Relaxed point defects in Ag15Cd4O20 (P4/m)

Each is one defect in a periodic cell, named by the atoms that it adds and removes. Nearby atoms may have rearranged, and its site needn't be the most stable one. Unless it was free, the lattice is the bulk crystal's, which may come from another functional.

One O vacancy (Ag30Cd8O39), relaxed in r2SCAN:
77
Lattice="0 0 8.6993 10.7329 0 0 0 10.7329 0" pbc="T T T"
O 8.474 1.237 0.005
O 1.237 2.259 0.005
O 9.496 8.474 0.005
O 2.259 9.496 0.005
O 5.366 0 0.186
O 0 5.366 0.186
Ag 5.366 5.366 0.448
O 0 0 2.175
Ag 5.366 0 2.175
O 3.519 0.857 2.175
Ag 8.788 1.082 2.175
Ag 1.082 1.945 2.175
O 6.745 2.6 2.175
Ag 4.595 3.183 2.175
O 9.876 3.519 2.175
O 2.6 3.988 2.175
Ag 7.55 4.595 2.175
Ag 0 5.366 2.175
Ag 3.183 6.137 2.175
O 8.133 6.745 2.175
O 0.857 7.214 2.175
Ag 6.137 7.55 2.175
O 3.988 8.133 2.175
Ag 9.651 8.788 2.175
Ag 1.945 9.651 2.175
O 7.214 9.876 2.175
Ag 5.366 5.366 3.902
O 5.366 0 4.164
O 0 5.366 4.164
O 8.474 1.237 4.345
O 1.237 2.259 4.345
O 9.496 8.474 4.345
O 2.259 9.496 4.345
Cd 3.23 1.031 4.359
Ag 6.589 2.167 4.369
O 4.683 3.076 4.373
Cd 9.702 3.23 4.359
Ag 2.167 4.144 4.369
O 7.657 4.683 4.373
O 3.076 6.05 4.373
Ag 8.566 6.589 4.369
Cd 1.031 7.503 4.359
O 6.05 7.657 4.373
Ag 4.144 8.566 4.369
Cd 7.503 9.702 4.359
O 0 0 6.524
Ag 5.366 0 6.524
Ag 8.797 0.957 6.524
O 3.741 1.282 6.524
O 6.656 1.636 6.524
Ag 0.957 1.936 6.524
Ag 4.54 3.314 6.524
O 9.451 3.741 6.524
O 1.636 4.077 6.524
Ag 7.419 4.54 6.524
Ag 0 5.366 6.524
O 5.366 5.366 6.524
Ag 3.314 6.193 6.524
O 9.097 6.656 6.524
O 1.282 6.992 6.524
Ag 6.193 7.419 6.524
Ag 9.776 8.797 6.524
O 4.077 9.097 6.524
O 6.992 9.451 6.524
Ag 1.936 9.776 6.524
Cd 3.23 1.031 8.69
Ag 6.589 2.167 8.68
O 4.683 3.076 8.676
Cd 9.702 3.23 8.69
Ag 2.167 4.144 8.68
O 7.657 4.683 8.676
O 3.076 6.05 8.676
Ag 8.566 6.589 8.68
Cd 1.031 7.503 8.69
O 6.05 7.657 8.676
Ag 4.144 8.566 8.68
Cd 7.503 9.702 8.69
